Relaxed surfaces of Ca3F2C18 (P3m1)

Miller indices refer to the conventional cell with roughly a = 4.3 Å, c = 15.4 Å. A slab's termination, or an adsorbate's site, needn't be the most stable one. Unless it was free, the lattice is the bulk crystal's, which may come from another functional.

A (0001) slab (18 C, 3 Ca and 2 F atoms), relaxed in r2SCAN+rVV10 with the first 8 atoms held:
23
Lattice="4.2896 0 0 -2.1448 3.7149 0 0 0 27.8288" pbc="T T F"
F 0 2.477 12.011
Ca 2.145 1.238 12.634
C 1.431 0 14.927
C 2.859 0 14.927
C 0.716 1.239 14.927
C 3.574 1.239 14.927
C 1.43 2.476 14.927
C 2.86 2.476 14.927
C -0.715 1.239 7.46
C 0.715 1.239 7.46
C -1.429 2.476 7.46
C 1.429 2.476 7.46
C -0.714 3.715 7.46
C 0.714 3.715 7.46
Ca 0 2.477 9.776
F 2.145 1.238 10.382
C 1.428 0 18.07
C 2.862 0 18.07
C -0.714 1.237 18.07
C 0.714 1.237 18.07
C -1.431 2.478 18.07
C 1.431 2.478 18.07
Ca 0 0 20.397

A (0001) slab (18 C, 3 Ca and 2 F atoms), relaxed in r2SCAN+rVV10 with the first 4 atoms held:
23
Lattice="4.2896 0 0 -2.1448 3.7149 0 0 0 27.7431" pbc="T T F"
Ca 0 2.477 11.94
F 2.145 1.238 12.588
F 0 2.477 14.201
Ca 2.145 1.238 14.824
Ca 0 0 7.441
C 1.43 0.001 9.686
C 2.86 0.001 9.686
C 0.715 1.238 9.686
C 3.574 1.238 9.686
C 1.43 2.476 9.686
C 2.859 2.476 9.686
C 1.431 0.001 17.136
C 2.859 0.001 17.136
C 0.716 1.239 17.136
C 3.574 1.239 17.136
C 1.43 2.476 17.136
C 2.86 2.476 17.136
C 1.43 0 20.544
C 2.86 0 20.544
C -0.715 1.238 20.544
C 0.715 1.238 20.544
C -1.43 2.476 20.544
C 1.43 2.476 20.544

A (01-12) slab (72 C, 12 Ca and 8 F atoms), relaxed in r2SCAN+rVV10 with the first 37 atoms held:
92
Lattice="4.2896 0 0 0 16.7382 0 0 0 28.2994" pbc="T T F"
C 0.714 3.606 11.912
C 3.575 3.606 11.912
Ca 2.145 9.297 11.857
C 1.431 11.902 11.948
C 2.859 11.902 11.948
Ca 0 6.163 12.028
F 2.145 7.294 12.85
C 1.43 15.794 12.786
C 2.859 15.794 12.786
Ca 2.145 1.644 12.885
C 1.43 4.156 13.023
C 2.859 4.156 13.023
C 0.715 12.452 13.059
C 3.575 12.452 13.059
C 0.716 16.343 13.895
C 3.574 16.343 13.895
C 0.716 4.706 14.132
C 3.574 4.706 14.132
C 1.429 13.001 14.168
C 2.861 13.001 14.168
F 2.145 9.839 14.353
C 1.43 0.154 15.004
C 2.859 0.154 15.004
C 1.43 5.255 15.241
C 2.859 5.255 15.241
Ca 0 10.946 15.186
C 0.714 13.551 15.277
C 3.575 13.551 15.277
Ca 2.145 7.812 15.357
C 0.715 0.704 16.115
C 3.575 0.704 16.115
Ca 0 3.293 16.213
F 0 8.943 16.179
C 0.715 5.805 16.352
C 3.575 5.805 16.352
C 1.43 14.101 16.388
C 2.86 14.101 16.388
F 2.145 5.817 6.956
Ca 0 6.894 7.386
Ca 0 0.139 7.509
C 1.489 14.845 8.012
C 2.801 14.845 8.012
Ca 2.145 4.274 8.536
C 1.451 8.602 8.462
C 2.838 8.602 8.462
C 1.443 1.748 8.645
C 2.847 1.748 8.645
F 0 5.159 8.813
C 0.724 9.68 9.059
C 3.566 9.68 9.059
C 0.712 14.865 9.216
C 3.578 14.865 9.216
C 0.727 2.33 9.747
C 3.563 2.33 9.747
C 1.425 10.656 9.82
C 2.865 10.656 9.82
C 1.43 15.08 10.43
C 2.859 15.08 10.43
C 1.422 2.991 10.809
C 2.867 2.991 10.809
C 0.711 11.382 10.835
C 3.579 11.382 10.835
C 0.711 15.396 11.618
C 3.579 15.396 11.618
F 0 8.515 11.984
C 1.433 1.27 17.22
C 2.857 1.27 17.22
C 1.432 6.289 17.484
C 2.858 6.289 17.484
C 0.715 14.519 17.547
C 3.575 14.519 17.547
F 0 11.319 17.6
C 0.72 1.924 18.29
C 3.57 1.924 18.29
Ca 2.145 12.254 18.507
C 0.713 6.73 18.634
C 3.577 6.73 18.634
Ca 0 9.237 18.777
F 2.145 10.025 18.806
C 1.437 14.605 18.797
C 2.853 14.605 18.797
C 1.422 2.719 19.244
C 2.867 2.719 19.244
C 1.433 7.154 19.805
C 2.857 7.154 19.805
C 0.65 14.102 19.879
C 3.639 14.102 19.879
C 0.685 3.565 20.137
C 3.604 3.565 20.137
C 0.663 7.304 21.009
C 3.627 7.304 21.009
Ca 2.145 5.173 21.385

A (10-13) slab (72 C, 12 Ca and 8 F atoms), relaxed in r2SCAN+rVV10 with the first 35 atoms held:
92
Lattice="4.2896 0 0 2.1448 18.6861 0 0 0 26.7024" pbc="T T F"
C 2.859 13.793 11.166
C 5.72 13.793 11.166
C 3.574 7.992 11.485
C 5.005 7.992 11.485
C 0.716 4.015 11.614
C 3.574 4.015 11.614
F 2.145 0.197 11.864
F 2.145 16.849 11.895
C 3.575 13.054 12.161
C 5.004 13.054 12.161
C 1.43 7.254 12.479
C 2.859 7.254 12.479
C 1.431 3.276 12.608
C 2.859 3.276 12.608
Ca 2.145 9.819 12.842
C 1.429 12.316 13.155
C 2.861 12.316 13.155
Ca 2.145 18.644 13.229
C 3.575 6.515 13.474
C 5.004 6.515 13.474
Ca 2.145 14.852 13.496
C 0.715 2.537 13.603
C 3.575 2.537 13.603
C 3.575 11.577 14.148
C 5.004 11.577 14.148
C 1.429 5.777 14.467
C 2.861 5.777 14.467
C 1.429 1.799 14.596
C 2.861 1.799 14.596
F 2.145 16.667 14.845
F 4.29 14.634 14.877
C 1.43 10.838 15.143
C 2.859 10.838 15.143
C 0.714 1.06 15.59
C 3.575 1.06 15.59
C 3.668 6.623 7.553
C 4.911 6.623 7.553
C 3.649 10.93 7.585
C 4.931 10.93 7.585
Ca 2.145 18.507 8.188
F 2.145 0.941 8.323
C 1.445 5.997 8.49
C 2.844 5.997 8.49
C 1.441 10.178 8.481
C 2.849 10.178 8.481
C 3.585 16.532 8.678
C 4.995 16.532 8.678
C 2.872 15.437 9.262
C 5.707 15.437 9.262
C 0.711 5.321 9.518
C 3.579 5.321 9.518
C 3.579 9.441 9.478
C 5 9.441 9.478
Ca 4.29 12.079 9.759
C 3.565 14.543 10.14
C 5.014 14.543 10.14
F 4.29 1.129 10.16
Ca 2.145 1.889 10.309
C 1.434 8.714 10.486
C 2.855 8.714 10.486
C 1.431 4.664 10.564
C 2.858 4.664 10.564
Ca 4.29 16.825 11.069
C 0.716 5.086 15.487
C 3.573 5.086 15.487
Ca 4.29 16.67 15.681
C 3.576 10.221 16.227
C 5.003 10.221 16.227
Ca 4.29 12.925 16.411
C 1.425 0.329 16.605
C 2.865 0.329 16.605
C 1.429 4.478 16.564
C 2.86 4.478 16.564
F 2.145 13.714 16.584
C 1.427 9.618 17.31
C 2.862 9.618 17.31
C 2.873 18.127 17.474
C 5.706 18.127 17.474
C 0.714 4.139 17.775
C 3.575 4.139 17.775
Ca 4.29 6.478 18.064
C 3.587 17.026 18.06
C 4.992 17.026 18.06
C 3.564 8.953 18.357
C 5.016 8.953 18.357
F 4.29 13.921 18.402
Ca 2.145 15.027 18.507
C 1.462 4.493 18.953
C 2.828 4.493 18.953
C 1.451 8.067 19.225
C 2.838 8.067 19.225
Ca 2.145 6.168 20.52

A (01-13) slab (72 C, 12 Ca and 8 F atoms), relaxed in r2SCAN+rVV10 with the first 34 atoms held:
92
Lattice="4.2896 0 0 -2.1448 18.6861 0 0 0 26.6674" pbc="T T F"
F 2.145 6.105 11.237
Ca 0 16.466 11.252
C -0.714 9.922 11.486
C 0.714 9.922 11.486
C -0.715 13.901 11.616
C 0.715 13.901 11.616
C 0.716 1.015 11.934
C 3.574 1.015 11.934
Ca 0 7.343 11.86
C 1.43 10.662 12.481
C 2.86 10.662 12.481
Ca 2.145 4.29 12.586
C -1.429 14.639 12.61
C 1.429 14.639 12.61
C 1.43 1.753 12.928
C 2.859 1.753 12.928
F 0 5.549 13.194
C -0.716 11.4 13.474
C 0.716 11.4 13.474
C -0.714 15.377 13.603
C 0.714 15.377 13.603
C 0.715 2.492 13.923
C 3.575 2.492 13.923
F 0 8.321 14.219
Ca 2.145 18.682 14.234
C 1.431 12.138 14.468
C 2.859 12.138 14.468
C -1.43 16.117 14.598
C 1.43 16.117 14.598
Ca 2.145 9.559 14.842
C 1.429 3.23 14.916
C 2.861 3.23 14.916
C -0.716 16.855 15.592
C 0.716 16.855 15.592
Ca 2.145 14.729 6.677
C -0.659 12.712 6.96
C 0.659 12.712 6.96
F 0 3.332 7.874
Ca 2.145 4.46 7.884
C -0.682 6.457 8.066
C 0.682 6.457 8.066
C -1.471 16.582 8.077
C 1.471 16.582 8.077
C -1.433 12.65 8.165
C 1.433 12.65 8.165
C 1.425 7.499 8.695
C 2.864 7.499 8.695
C -0.713 17.451 8.913
C 0.713 17.451 8.913
C -0.715 12.899 9.375
C 0.715 12.899 9.375
C -0.719 8.413 9.524
C 0.719 8.413 9.524
Ca 0 2.19 9.727
F 2.145 3.194 9.874
C -1.425 18.247 9.882
C 1.425 18.247 9.882
C 1.433 9.201 10.487
C 2.856 9.201 10.487
C -1.434 13.331 10.525
C 1.434 13.331 10.525
C 1.426 0.273 10.923
C 2.863 0.273 10.923
F 2.145 7.286 15.239
C -0.715 12.82 15.494
C 0.715 12.82 15.494
Ca 0 6.528 15.554
C 0.715 3.929 15.928
C 3.575 3.929 15.928
C -1.426 17.691 16.521
C 1.426 17.691 16.521
C -1.43 13.446 16.555
C 1.43 13.446 16.555
C 1.427 4.67 16.923
C 2.862 4.67 16.923
F 2.145 10.199 17.164
C -0.726 18.662 17.292
C 0.726 18.662 17.292
C -0.707 13.791 17.758
C 0.707 13.791 17.758
C 0.718 5.505 17.861
C 3.572 5.505 17.861
C 0.694 1.011 17.968
C 3.596 1.011 17.968
Ca 0 11.441 17.97
C 1.462 6.581 18.43
C 2.828 6.581 18.43
Ca 2.145 2.77 18.641
C -1.495 13.533 18.923
C 1.495 13.533 18.923
Ca 2.145 8.742 19.049
F 0 9.709 19.278

A (01-13) slab (72 C, 12 Ca and 8 F atoms), relaxed in r2SCAN+rVV10 with the first 36 atoms held:
92
Lattice="4.2896 0 0 -2.1448 18.6861 0 0 0 27.0769" pbc="T T F"
F 0 8.321 11.237
C 1.431 12.138 11.486
C 2.859 12.138 11.486
C -1.43 16.117 11.616
C 1.43 16.117 11.616
C 1.429 3.23 11.934
C 2.861 3.23 11.934
Ca 2.145 9.559 11.86
C -0.715 12.878 12.481
C 0.715 12.878 12.481
Ca 0 6.505 12.586
C -0.716 16.855 12.61
C 0.716 16.855 12.61
C 0.714 3.969 12.928
C 3.575 3.969 12.928
F 2.145 7.764 13.194
C -1.429 13.615 13.474
C 1.429 13.615 13.474
C -1.43 17.593 13.603
C 1.43 17.593 13.603
C 1.43 4.708 13.923
C 2.859 4.708 13.923
Ca 2.145 2.211 14.234
F 2.145 10.536 14.219
C -0.714 14.354 14.468
C 0.714 14.354 14.468
C -0.715 18.333 14.598
C 0.715 18.333 14.598
Ca 0 11.774 14.842
C 0.716 5.446 14.916
C 3.574 5.446 14.916
C -1.43 15.093 15.463
C 1.43 15.093 15.463
C 0.716 0.384 15.592
C 3.574 0.384 15.592
Ca 2.145 8.721 15.568
Ca 0 17.163 6.598
C 1.451 0.381 7.888
C 2.839 0.381 7.888
F 2.145 5.61 7.923
Ca 0 6.73 7.901
C 1.462 8.714 8.017
C 2.828 8.714 8.017
C -0.683 15.487 8.165
C 0.683 15.487 8.165
C 0.723 1.275 8.747
C 3.567 1.275 8.747
C -0.72 9.744 8.669
C 0.72 9.744 8.669
Ca 2.145 17.48 9.05
C -1.43 15.138 9.344
C 1.43 15.138 9.344
C 1.426 10.643 9.515
C 2.864 10.643 9.515
C 1.424 1.944 9.803
C 2.866 1.944 9.803
Ca 2.145 4.571 9.829
F 0 5.536 9.964
C -0.711 11.422 10.484
C 0.711 11.422 10.484
C -0.716 15.491 10.553
C 0.716 15.491 10.553
C 0.715 2.546 10.893
C 3.574 2.546 10.893
F 0 9.503 15.221
C 1.427 6.158 15.942
C 2.863 6.158 15.942
C -0.715 15.74 16.51
C 0.715 15.74 16.51
C 1.433 1.089 16.603
C 2.857 1.089 16.603
C -0.717 6.9 16.953
C 0.717 6.9 16.953
Ca 0 4.369 17.224
F 0 12.485 17.165
C 0.71 1.792 17.63
C 3.579 1.792 17.63
C -1.438 16.106 17.708
C 1.438 16.106 17.708
C 1.431 7.788 17.834
C 2.859 7.788 17.834
Ca 2.145 13.748 17.948
C -0.677 8.87 18.36
C 0.677 8.87 18.36
C 1.44 2.556 18.605
C 2.849 2.556 18.605
C -0.649 15.874 18.877
C 0.649 15.874 18.877
Ca 0 11.032 19.053
F 2.145 12.006 19.248
C 0.64 3.319 19.491
C 3.65 3.319 19.491

A (10-12) slab (72 C, 12 Ca and 8 F atoms), relaxed in r2SCAN+rVV10 with the first 36 atoms held:
92
Lattice="4.2896 0 0 0 16.7382 0 0 0 28.1537" pbc="T T F"
C 1.429 14.298 11.712
C 2.861 14.298 11.712
Ca 2.145 11.786 11.849
C 1.43 9.198 11.948
C 2.859 9.198 11.948
F 2.145 2.143 12.6
C 1.431 5.306 12.784
C 2.859 5.306 12.784
C 0.714 13.749 12.821
C 3.575 13.749 12.821
F 0 0.148 12.993
C 0.715 8.647 13.059
C 3.575 8.647 13.059
C 0.715 4.756 13.895
C 3.575 4.756 13.895
C 1.43 13.199 13.932
C 2.859 13.199 13.932
Ca 0 2.151 13.986
C 1.429 8.098 14.168
C 2.861 8.098 14.168
Ca 0 15.206 14.925
C 1.429 4.207 15.004
C 2.861 4.207 15.004
C 0.716 12.649 15.04
C 3.574 12.649 15.04
Ca 0 10.137 15.178
C 0.714 7.549 15.277
C 3.575 7.549 15.277
F 0 0.494 15.929
C 0.714 3.657 16.113
C 3.575 3.657 16.113
C 1.43 12.1 16.149
C 2.859 12.1 16.149
F 2.145 15.237 16.322
C 1.43 6.998 16.388
C 2.859 6.998 16.388
Ca 0 14.237 7.934
C 1.459 12.302 8.197
C 2.83 12.302 8.197
C 1.52 7.117 8.293
C 2.77 7.117 8.293
Ca 0 2.159 8.486
F 2.145 3.134 8.668
C 0.723 11.307 8.913
C 3.567 11.307 8.913
C 0.695 16.721 9.037
C 3.595 16.721 9.037
C 0.698 6.717 9.356
C 3.591 6.717 9.356
C 1.428 15.622 9.608
C 2.862 15.622 9.608
C 1.426 10.43 9.792
C 2.863 10.43 9.792
C 1.431 6.29 10.516
C 2.859 6.29 10.516
C 0.712 14.841 10.595
C 3.578 14.841 10.595
F 0 2.928 10.658
Ca 2.145 3.645 10.809
C 0.711 9.757 10.845
C 3.578 9.757 10.845
Ca 2.145 0.092 11.646
C 0.712 5.826 11.667
C 3.578 5.826 11.667
C 1.43 3.161 17.24
C 2.859 3.161 17.24
Ca 2.145 0.467 17.347
C 0.715 11.512 17.256
C 3.574 11.512 17.256
C 0.714 6.547 17.532
C 3.575 6.547 17.532
Ca 2.145 13.652 18.09
F 0 14.377 18.243
C 0.716 2.614 18.341
C 3.574 2.614 18.341
C 1.428 10.911 18.356
C 2.862 10.911 18.356
C 1.433 6.124 18.689
C 2.857 6.124 18.689
C 1.429 1.809 19.295
C 2.861 1.809 19.295
C 0.714 10.287 19.418
C 3.576 10.287 19.418
C 0.686 0.66 19.712
C 3.604 0.66 19.712
C 0.663 5.831 19.866
C 3.627 5.831 19.866
F 2.145 14.239 20.236
Ca 0 15.219 20.332
C 1.48 9.58 20.373
C 2.81 9.58 20.373
Ca 2.145 7.346 21.083

A (01-11) slab (72 C, 12 Ca and 8 F atoms), relaxed in r2SCAN+rVV10 with the first 37 atoms held:
92
Lattice="4.2896 0 0 -2.1448 15.452 0 0 0 29.3148" pbc="T T F"
C -1.43 14.726 12.19
C 1.43 14.726 12.19
C 1.43 3.906 12.317
C 2.859 3.906 12.317
F 2.145 8.574 12.438
Ca 0 1.781 12.844
C -1.429 11.702 12.938
C 1.429 11.702 12.938
Ca 2.145 6.378 12.982
C -0.716 15.024 13.392
C 0.716 15.024 13.392
C 0.715 4.205 13.521
C 3.575 4.205 13.521
Ca 0 9.476 13.49
F 0 7.305 14.028
C -0.714 11.999 14.14
C 0.714 11.999 14.14
C -1.43 15.321 14.593
C 1.43 15.321 14.593
C 1.429 4.502 14.722
C 2.861 4.502 14.722
C -1.43 12.298 15.344
C 1.43 12.298 15.344
C 1.43 0.167 15.796
C 2.859 0.167 15.796
C 0.714 4.8 15.923
C 3.575 4.8 15.923
F 0 9.467 16.044
Ca 2.145 2.674 16.45
C -0.716 12.595 16.544
C 0.716 12.595 16.544
Ca 0 7.271 16.587
C 0.716 0.465 16.998
C 3.574 0.465 16.998
C 1.43 5.098 17.127
C 2.859 5.098 17.127
Ca 2.145 10.369 17.096
Ca 2.145 0.332 6.684
C 1.478 2.457 7.594
C 2.811 2.457 7.594
C 1.495 10.089 8.333
C 2.794 10.089 8.333
C -0.663 14.421 8.553
C 0.663 14.421 8.553
C 0.715 2.907 8.708
C 3.575 2.907 8.708
F 2.145 6.276 9.325
Ca 0 5.482 9.425
C -0.707 10.642 9.379
C 0.707 10.642 9.379
C -1.436 14.431 9.744
C 1.436 14.431 9.744
C 1.429 3.224 9.904
C 2.861 3.224 9.904
Ca 2.145 8.406 10.095
C -1.432 11.059 10.545
C 1.432 11.059 10.545
F 0 7.464 10.68
C -0.715 14.556 10.963
C 0.715 14.556 10.963
C 0.721 3.59 11.102
C 3.569 3.59 11.102
C -0.713 11.395 11.743
C 0.713 11.395 11.743
F 2.145 8.115 16.979
C -1.43 12.877 17.745
C 1.43 12.877 17.745
C 1.433 0.834 18.184
C 2.857 0.834 18.184
C -0.718 5.424 18.332
C 0.718 5.424 18.332
C -0.715 13.153 18.958
C 0.715 13.153 18.958
C 0.716 1.356 19.308
C 3.573 1.356 19.308
C 1.416 5.836 19.504
C 2.873 5.836 19.504
F 2.145 10.09 19.586
C -1.439 13.324 20.188
C 1.439 13.324 20.188
C 1.434 1.942 20.385
C 2.856 1.942 20.385
Ca 0 11.021 20.406
C -0.702 6.238 20.664
C 0.702 6.238 20.664
Ca 2.145 8.117 21.125
C 0.666 2.621 21.369
C 3.623 2.621 21.369
C -0.648 13.261 21.364
C 0.648 13.261 21.364
F 0 9.142 21.494
Ca 0 4.68 22.379
